Crystal record: Sr2BaAsPO8 (R3m)

This crystal was modelled from Sr2CaP2O8 (R-3m; itself a constructed crystal) by replacing 50% of the P by As in an ordered pattern, then replacing Ca by Ba.

We optimised the atoms and lattice with plane-wave r2SCAN in VASP, keeping the symmetry. We then ran the hybrid HSE06 (VASP) on the result. For comparison we relaxed it with PBEsol (GPAW).

Computing times, on virtual CPUs of a shared Intel Xeon server
Method | k-points | One run
r2SCAN (VASP) | 6×6×6 | not given
PBEsol (GPAW) | 6×6×6 | 3.4 min on 6 CPUs
mTASK (VASP) | 6×6×6 | not given
mBJ (VASP) | 6×6×6 | not given
mBEEF (VASP) | 6×6×6 | not given
HSE06 (VASP) | 4×4×4 | not given
HSE06+BSE (VASP) | 5×5×5 | not given
One run is the wall time to compute the 13-atom cell from scratch, at fixed geometry with those k-points, plus any analysis of its bands, orbitals and charges, which differs between methods. The time of a method with +BSE in its name includes its semilocal bands and screening, but not the run whose gap it borrows.

The formation energy's elemental references include orthorhombic P. Optical values are for the mean permittivity over polarisations, from direct transitions, broadened by 0.1 eV or more, and lack excitons, local fields and phonons. They have a k-mesh of their own (8×8×8), which can leave them a few per cent off. For HSE06 they come from the transitions of r2SCAN, all moved by the difference between the direct gaps, which can jump by a few tenths of an eV where that gap changes its k-point or its bands. The onset of absorption is not the band gap. In tests on known crystals, it was typically 23% too low in PBEsol and 8% too low in r2SCAN, but 9% too high with the hybrid HSE06.

Band gap (eV): r2SCAN gives 5.16, HSE06 gives 6.32, PBEsol gives 4.26
Formation energy (eV/atom): r2SCAN gives −2.863, PBEsol gives −2.611
Volume per atom (Å³): r2SCAN gives 13.94, PBEsol gives 13.83
Onset of strong absorption (10 per μm), in eV: r2SCAN gives 6.34, HSE06 gives 7.38, PBEsol gives 5.52

In r2SCAN the gap is indirect; the valence edge is mainly O p; the conduction edge is mainly O p, O s and As s. Excitons were added by the Bethe-Salpeter equation (HSE06+BSE, in VASP), on r2SCAN bands moved rigidly to the gap of HSE06. In tests, such excitons' binding energies lay 10 to 90% above those of published calculations. The ions are held still. In a polar crystal their screening weakens the real binding, at times severalfold if it is well under 1 eV. The equation's k-mesh and limited bands can put its refractive index 5% off, or 10% near the absorption edge. HSE06's gap is often 1 to 3 eV too narrow in a wide-gap crystal, and about 1 eV in a thin film, which puts the excitons too low by as much, and an index up to 15% too high. In HSE06+BSE, the lowest direct exciton's binding energy is 1.32 eV, the lowest bright exciton's energy is 5.76 eV, the onset of strong absorption is 5.64 eV and the mean refractive index at 589 nm is 1.81. The binding energy counts from the smallest direct gap, and that exciton is dark or weak.

At 0 K, the machine-learned potential MACE-MPA-0 finds it unstable, with imaginary vibration at the zone centre (down to 106i cm⁻¹).

The crystal is trigonal (R3m). Its primitive cell in POSCAR format:
Sr2BaAsPO8
1.0
-2.7758 4.8079 0
2.7758 4.8079 0
-2.7758 -1.6026 -6.7903
O As P Ba Sr
8 1 1 1 2
Direct
0.3269 0.3462 0.0193
0.6663 0.6674 0.001
0.2616 0.0228 0.3073
0.7702 0.9577 0.6856
0.7156 0.0228 0.3073
0.2721 0.9577 0.6856
0.7156 0.5689 0.3073
0.2721 0.4558 0.6856
0.4099 0.1802 0.7703
0.5905 0.819 0.2284
0.9981 0.0038 0.0058
0.2068 0.5863 0.3795
0.7943 0.4114 0.6171